Relaxed point defects in GaN3H9F3 (P21/c)

Each is one defect in a periodic cell, named by the atoms that it adds and removes. Nearby atoms may have rearranged, and its site needn't be the most stable one. Unless it was free, the lattice is the bulk crystal's, which may come from another functional.

Ge in place of one Ga atom (F24Ga7GeH72N24, charge -1), loosely relaxed in HSE06:
128
Lattice="0.088 7.2219 -8.0618 -0.088 7.2219 8.0618 8.4005 7.2219 -0.007" pbc="T T T"
F 0.61 7.038 -6.235
N 4.976 10.548 -6.153
H 4.511 9.823 -5.604
H 4.864 11.408 -5.612
H 0.423 8.387 -4.846
H 8.358 13.353 -4.838
N 1.861 11.423 -4.714
F 5.922 15.103 -4.695
H 2.547 10.7 -4.48
H 2.148 12.295 -4.259
H 6.903 12.918 -4.228
F 3.467 9.187 -4.063
F 4.942 12.62 -4.107
N 7.909 12.855 -4.064
Ga 0.104 3.681 -4.009
N 0.651 8.904 -3.996
Ga 4.255 14.43 -4.038
H 1.666 8.823 -3.89
H 6.494 9.459 -3.917
H 5.95 11.021 -3.615
F 2.645 6.635 -3.437
N 6.659 10.333 -3.373
H 0.22 8.403 -3.214
H 8.082 13.386 -3.209
H 3.656 10.135 -2.497
H 6.562 10.149 -2.373
H 3.864 11.743 -2.408
H 6.569 17.359 -2.347
F 0.748 3.874 -2.172
F 0.663 11.058 -2.197
N 4.975 14.604 -2.158
H 5.992 14.737 -2.164
H 2.543 3.969 -1.879
H 5.898 7.581 -1.877
N 3.475 10.95 -1.901
H 2.454 11.067 -1.897
F 7.819 14.684 -1.871
N 4.891 7.433 -1.811
H 1.959 6.604 -1.718
H 1.854 13.792 -1.73
H 4.809 13.772 -1.585
H 4.567 15.379 -1.638
H 4.748 6.573 -1.287
H 4.493 8.189 -1.262
H 8.338 11.947 -0.875
H 8.272 19.21 -0.852
H 0.394 2.493 -0.792
N 1.863 6.703 -0.703
H 0.346 9.691 -0.737
F 5.835 10.115 -0.654
N 1.815 13.919 -0.715
F 5.892 17.367 -0.649
H 2.505 14.633 -0.493
H 2.523 7.427 -0.427
H 2.154 5.827 -0.257
H 6.839 12.332 -0.315
H 2.114 13.047 -0.268
F 4.898 12.614 -0.161
H 6.802 19.596 -0.223
N 7.836 12.443 -0.131
F 3.504 16.23 -0.064
N 7.808 19.711 -0.09
Ga 8.374 7.233 -0.023
Ga 4.18 10.836 -0.013
Ga 8.388 14.413 -0.013
Ga 4.221 18.028 0.013
N 0.574 1.976 0.069
F 4.918 5.373 0.117
N 0.543 9.176 0.121
H 6.234 15.752 0.127
H 1.578 2.072 0.227
H 6.228 8.634 0.237
F 3.443 9.04 0.155
H 1.544 9.292 0.286
H 5.871 14.171 0.444
H 5.859 7.041 0.477
F 2.542 4.266 0.649
F 2.528 11.541 0.623
N 6.549 14.91 0.614
N 6.54 7.768 0.688
H 8.012 11.949 0.745
H 0.105 2.477 0.83
H 8.015 19.211 0.78
H 0.062 9.666 0.883
H 3.526 15.009 1.344
H 3.64 13.382 1.404
H 3.868 6.251 1.622
H 3.614 7.861 1.577
H 6.519 7.892 1.703
H 6.562 15.123 1.651
F 0.669 6.888 1.782
H 5.931 10.594 1.85
N 4.908 10.675 1.867
N 3.295 14.193 1.907
H 5.891 17.568 1.918
H 2.278 14.135 1.961
H 2.433 6.888 2.141
N 3.453 7.024 2.142
F 7.719 10.644 2.173
F 7.822 18.006 2.197
H 1.828 4.328 2.334
H 4.555 9.852 2.352
H 1.922 11.512 2.359
H 4.707 11.455 2.505
F 6.617 15.472 3.094
H 8.122 13.328 3.185
H 0.143 8.462 3.327
N 1.878 11.424 3.378
H 2.563 10.716 3.635
H 2.187 12.311 3.789
H 6.687 12.855 3.827
Ga 8.34 10.86 4.012
N 7.699 12.807 3.96
Ge 4.282 14.48 3.988
H 1.59 8.781 4.108
N 0.584 8.942 4.114
F 3.5 9.02 4.078
F 4.786 12.302 4.078
H 6.259 9.381 4.252
H 5.811 10.962 4.469
F 2.512 6.538 4.692
N 6.526 10.262 4.701
H 7.878 13.352 4.806
H 0.193 8.479 4.939
H 3.605 10.177 5.646
H 3.912 11.762 5.619
N 3.468 11.034 6.186
F 7.701 14.693 6.221

C in place of one N atom (CF24Ga8H72N23, charge +1), relaxed in r2SCAN+rVV10:
128
Lattice="0.088 7.2219 -8.0618 -0.088 7.2219 8.0618 8.4005 7.2219 -0.007" pbc="T T T"
Ga 4.282 10.841 -8.014
N 5.009 10.659 -6.139
F 0.743 7.059 -5.934
H 4.606 9.881 -5.606
H 4.833 11.496 -5.57
H 0.131 8.946 -5.461
C 0.756 8.183 -5.005
H 1.796 8.475 -4.892
H 8.14 13.206 -4.73
F 5.915 15.109 -4.674
N 1.851 11.254 -4.615
H 2.436 10.458 -4.325
H 2.247 12.103 -4.171
H 0.345 7.832 -4.06
Ga 4.265 7.219 -3.996
F 3.626 9.046 -4.034
Ga 8.426 10.796 -3.986
F 4.895 12.607 -4.039
H 6.732 12.774 -4.032
Ga 4.231 14.43 -4
N 7.754 12.721 -3.925
H 6.303 9.312 -3.751
H 6.549 16.559 -3.843
H 5.867 10.896 -3.576
F 2.576 6.555 -3.426
N 6.575 10.205 -3.316
H 7.98 13.286 -3.096
H 3.692 10.167 -2.43
H 3.912 11.784 -2.388
H 6.714 17.316 -2.356
H 6.517 10.113 -2.293
F 0.636 11.185 -2.209
F 0.671 3.702 -2.146
N 4.873 7.434 -2.074
H 5.882 7.62 -2.066
N 4.962 14.617 -2.122
H 5.992 14.712 -2.14
H 2.46 3.921 -1.85
N 3.509 11.003 -1.862
H 2.488 11.132 -1.862
F 7.803 14.725 -1.883
H 1.953 6.607 -1.689
H 4.418 8.188 -1.55
H 1.92 13.843 -1.643
H 4.597 15.43 -1.618
H 4.74 6.582 -1.515
H 4.764 13.805 -1.525
H 8.312 11.99 -0.864
H 0.443 2.488 -0.829
H 0.364 9.731 -0.812
N 1.873 6.721 -0.67
F 5.847 17.396 -0.673
H 8.321 19.239 -0.748
F 5.869 10.155 -0.551
N 1.826 13.982 -0.622
H 2.547 7.444 -0.403
H 2.506 14.713 -0.378
H 6.825 12.383 -0.265
H 2.152 5.845 -0.207
H 2.121 13.1 -0.167
H 6.829 19.62 -0.152
Ga 8.329 7.292 -0.129
N 7.831 12.515 -0.122
Ga 8.397 14.487 -0.061
F 4.899 5.439 -0.009
Ga 4.182 10.854 0.049
F 4.887 12.657 -0.017
N 7.839 19.761 -0.002
N 0.543 2.007 0.081
F 3.497 9.047 0.115
N 0.564 9.235 0.061
F 3.467 16.25 0.133
H 1.57 9.347 0.225
H 6.24 15.894 0.196
H 1.538 2.118 0.317
H 6.21 8.649 0.279
H 5.855 7.03 0.447
H 5.862 14.291 0.394
N 6.541 15.015 0.641
F 2.53 4.298 0.742
N 6.535 7.759 0.699
F 2.5 11.578 0.654
H 0.008 2.57 0.751
H 0.081 9.737 0.817
H 8.043 12.047 0.765
H 8.042 19.271 0.88
H 3.823 6.247 1.649
H 3.618 7.87 1.6
H 4.206 13.533 1.58
H 3.604 15.053 1.583
H 6.461 7.847 1.726
H 6.488 15.127 1.661
F 0.6 7.03 1.806
H 5.872 10.62 1.946
H 5.945 17.764 1.918
N 4.846 10.695 1.964
H 2.675 13.785 2.079
N 3.615 14.175 2.12
H 2.41 6.924 2.17
N 3.435 7.037 2.174
F 7.714 10.816 2.25
F 7.738 17.94 2.224
H 1.876 4.133 2.423
H 1.865 11.464 2.393
H 4.484 9.878 2.467
H 4.641 11.503 2.565
H 8.186 13.537 3.143
H 0.388 8.38 3.15
N 1.796 11.376 3.416
F 5.867 15.07 3.424
H 2.483 10.663 3.68
H 6.7 13.136 3.777
H 2.091 12.264 3.85
N 7.713 13.068 3.935
N 0.568 8.862 4.037
F 3.472 9.025 4.129
Ga 8.275 11.227 4.054
F 4.882 12.617 4.098
H 1.577 8.775 4.207
H 5.884 10.868 4.47
F 2.47 6.488 4.721
N 6.668 10.237 4.687
H 0.093 8.345 4.781
H 7.89 13.604 4.791
H 3.569 10.173 5.66
H 3.815 11.787 5.698
N 3.394 11.014 6.223
F 7.631 14.736 6.176

C in place of one N atom (CF24Ga8H72N23, charge +3), relaxed in r2SCAN+rVV10:
128
Lattice="0.088 7.2219 -8.0618 -0.088 7.2219 8.0618 8.4005 7.2219 -0.007" pbc="T T T"
Ga 0.098 7.222 -8.048
F 0.76 7.205 -6.222
N 4.972 10.649 -6.175
H 4.534 9.879 -5.658
H 4.818 11.522 -5.655
H 0.121 6.148 -4.813
H 0.469 8.454 -4.778
H 2.755 10.622 -4.529
F 5.148 12.841 -4.272
H 7.01 13.028 -4.27
F 3.436 8.881 -4.131
H 2.526 12.397 -4.081
N 8.008 12.866 -4.085
Ga 0.055 3.634 -4.029
N 0.682 8.972 -3.907
H 6.264 9.55 -3.868
N 2.853 11.423 -3.902
Ga 8.233 17.951 -3.941
H 1.714 8.914 -3.819
H 5.979 11.194 -3.68
F 2.749 6.304 -3.391
N 6.58 10.415 -3.4
H 8.206 13.346 -3.201
H 0.268 8.438 -3.116
C 3.604 11.28 -2.886
H 4.025 10.299 -2.692
H 6.482 10.292 -2.388
H 3.777 12.138 -2.25
H 6.425 17.411 -2.269
F 0.716 3.795 -2.211
N 4.993 7.374 -2.198
H 6.025 7.403 -2.176
N 5.008 14.686 -2.214
H 6.036 14.793 -2.173
F 0.793 10.9 -1.947
F 7.82 14.808 -1.81
H 2.399 3.784 -1.738
H 1.874 6.418 -1.685
H 4.651 8.224 -1.744
H 4.791 13.837 -1.684
H 1.942 14.043 -1.736
H 4.591 15.449 -1.674
H 4.708 6.603 -1.586
H 1.592 11.002 -1.29
H 0.405 2.429 -0.991
H 8.252 11.907 -0.947
N 1.811 6.621 -0.678
F 5.711 10.141 -0.748
N 1.902 14.055 -0.709
H 6.721 12.391 -0.569
F 6.022 17.385 -0.645
H 2.49 7.366 -0.501
H 0.129 9.549 -0.537
F 2.449 11.257 -0.353
H 2.305 13.175 -0.389
H 2.537 14.802 -0.41
H 0.093 11.859 -0.347
N 7.694 12.434 -0.258
H 6.954 19.569 -0.336
H 2.145 5.803 -0.165
N 0.491 1.979 -0.072
F 4.65 12.499 -0.122
F 4.665 5.4 0.032
F 3.483 9.016 0.025
Ga 8.343 14.348 0.033
Ga 4.372 17.977 -0.029
H 6.17 8.514 0.126
F 3.521 16.294 0.087
N 7.854 19.704 0.129
H 1.462 2.108 0.227
Ga 4.236 10.706 0.179
H 6.207 15.728 0.245
N 0.477 9.072 0.293
H 1.49 9.206 0.327
H 5.857 6.924 0.419
H 5.773 14.149 0.44
N 6.51 7.687 0.626
H 8.311 9.72 0.578
H 7.723 11.935 0.634
N 6.472 14.848 0.698
H 0.046 9.545 1.1
H 7.744 19.307 1.071
F 2.048 4.188 1.358
H 3.583 7.941 1.484
H 3.864 13.413 1.536
H 3.699 15.036 1.546
H 1.14 4.001 1.647
H 3.9 6.349 1.574
H 6.438 7.858 1.64
H 6.395 14.981 1.72
F 0.583 6.733 1.832
H 5.909 17.722 1.931
H 5.802 10.313 1.987
N 4.831 10.638 2.034
H 2.456 6.94 2.138
N 3.47 7.123 2.092
H 2.472 14.131 2.122
N 3.502 14.189 2.092
F 8.171 10.79 2.21
F 7.669 17.887 2.22
H 1.721 11.487 2.255
H 4.856 11.54 2.551
H 4.345 9.968 2.656
H 0.192 8.349 3.228
H 0.198 5.91 3.32
F 5.883 8.153 3.307
N 1.812 11.311 3.256
H 2.465 10.537 3.412
F 5.844 15.221 3.366
H 2.182 12.16 3.72
Ga 4.246 7.359 3.934
F 5.13 12.643 3.853
H 7.095 12.899 3.917
F 3.541 9.169 4.042
Ga 4.235 14.378 3.97
N 0.446 8.847 4.087
N 8.092 12.685 4.103
H 1.444 8.664 4.231
H 6.041 9.481 4.288
F 2.539 6.696 4.586
H 5.744 11.131 4.552
H -0.047 8.361 4.85
N 6.373 10.342 4.768
H 8.296 13.193 4.977
H 3.57 10.261 5.616
H 3.578 11.896 5.815
F 7.712 14.45 6.222
N 3.346 11.013 6.284

C in place of one N atom (CF24Ga8H72N23, charge +2, atomic moments summing to 0.6 μB), relaxed in r2SCAN+rVV10:
128
Lattice="0.088 7.2219 -8.0618 -0.088 7.2219 8.0618 8.4005 7.2219 -0.007" pbc="T T T"
F 0.667 7.132 -6.27
N 4.899 10.62 -6.165
H 4.432 9.878 -5.63
H 4.764 11.5 -5.647
H 8.395 13.315 -4.915
H 0.284 8.451 -4.85
F 4.996 12.745 -4.308
H 6.912 12.918 -4.319
F 3.409 8.982 -4.171
N 7.92 12.799 -4.162
N 0.531 8.956 -3.987
H 1.56 8.888 -3.95
H 6.345 9.371 -3.855
H 2.924 10.549 -3.767
H 5.968 10.982 -3.697
F 2.518 6.482 -3.433
N 6.643 10.263 -3.429
H 2.83 12.268 -3.369
H 8.132 13.293 -3.289
H 0.154 8.41 -3.19
N 2.899 11.273 -3.018
H 2.026 11.099 -2.459
H 6.611 10.175 -2.408
H 6.356 17.411 -2.322
F 0.647 3.816 -2.249
N 4.857 7.359 -2.189
H 5.884 7.466 -2.19
H 4.415 10.034 -2.238
F 0.494 11.004 -2.171
C 4.08 11.056 -2.249
H 4.767 11.882 -2.165
N 4.96 14.625 -2.203
H 5.992 14.695 -2.169
F 7.772 14.778 -1.862
H 2.297 3.838 -1.765
H 1.913 6.586 -1.734
H 1.866 13.865 -1.749
H 4.587 15.445 -1.72
H 4.669 6.512 -1.642
H 4.457 8.119 -1.63
H 4.702 13.832 -1.609
H 0.309 2.431 -0.969
H 8.268 12.019 -0.954
N 1.856 6.758 -0.719
H 0.295 9.712 -0.733
N 1.809 13.896 -0.725
F 5.863 17.385 -0.688
H 8.251 19.128 -0.716
H 2.527 7.503 -0.514
F 5.963 10.253 -0.505
H 2.115 12.988 -0.351
H 2.493 14.596 -0.425
H 6.809 12.408 -0.289
H 2.189 5.925 -0.231
N 7.82 12.528 -0.18
H 6.765 19.567 -0.205
N 0.495 1.932 -0.091
F 3.622 9.086 -0.071
F 4.632 5.389 0.023
F 4.874 12.626 0.041
Ga 8.386 14.483 -0.026
Ga 4.229 17.974 0.006
N 7.762 19.667 0.003
H 1.504 2.004 0.079
N 0.549 9.212 0.122
F 3.426 16.256 0.07
H 6.177 8.584 0.171
H 1.553 9.369 0.242
Ga 4.309 10.822 0.201
H 6.233 15.854 0.218
H 5.773 6.988 0.352
F 2.563 11.427 0.412
H 5.836 14.263 0.437
N 6.464 7.698 0.605
H 0.037 2.453 0.656
H 8.066 12.048 0.688
N 6.525 14.981 0.67
H 0.071 9.689 0.902
H 7.901 19.178 0.896
F 2.226 4.278 1.085
H 3.569 8.004 1.499
H 3.813 13.432 1.54
H 3.598 15.051 1.533
H 1.424 4.009 1.611
H 3.839 6.397 1.555
H 6.402 7.805 1.627
H 6.469 15.106 1.69
F 0.603 6.943 1.804
H 5.986 10.589 1.939
H 5.829 17.669 1.925
N 4.971 10.647 2.05
H 2.405 7.01 2.113
N 3.424 7.173 2.081
H 2.383 14.108 2.079
N 3.41 14.203 2.079
H 1.873 11.451 2.245
F 7.667 17.827 2.161
F 0.206 3.669 2.256
H 4.674 9.811 2.564
H 4.774 11.465 2.655
H 0.016 5.984 3.235
H 0.374 8.316 3.182
F 5.829 8.066 3.316
N 1.839 11.324 3.262
F 5.768 15.092 3.378
H 2.518 10.595 3.502
H 2.129 12.203 3.718
H 6.863 12.974 3.72
Ga 4.183 7.295 3.942
Ga -0.011 10.816 3.957
F 4.82 12.595 3.965
N 7.842 12.766 3.966
Ga 4.084 14.405 3.967
N 0.544 8.834 4.053
F 3.504 9.104 4.124
Ga 8.073 10.794 4.148
H 1.543 8.718 4.251
H 5.961 9.454 4.263
H 5.604 11.09 4.523
F 2.508 6.572 4.58
N 6.273 10.331 4.714
H 0.037 8.338 4.797
H 7.987 13.282 4.849
H 3.459 10.221 5.665
H 3.562 11.85 5.801
F 7.623 14.516 6.168
N 3.245 11.01 6.294
Ga 8.247 14.402 8.015
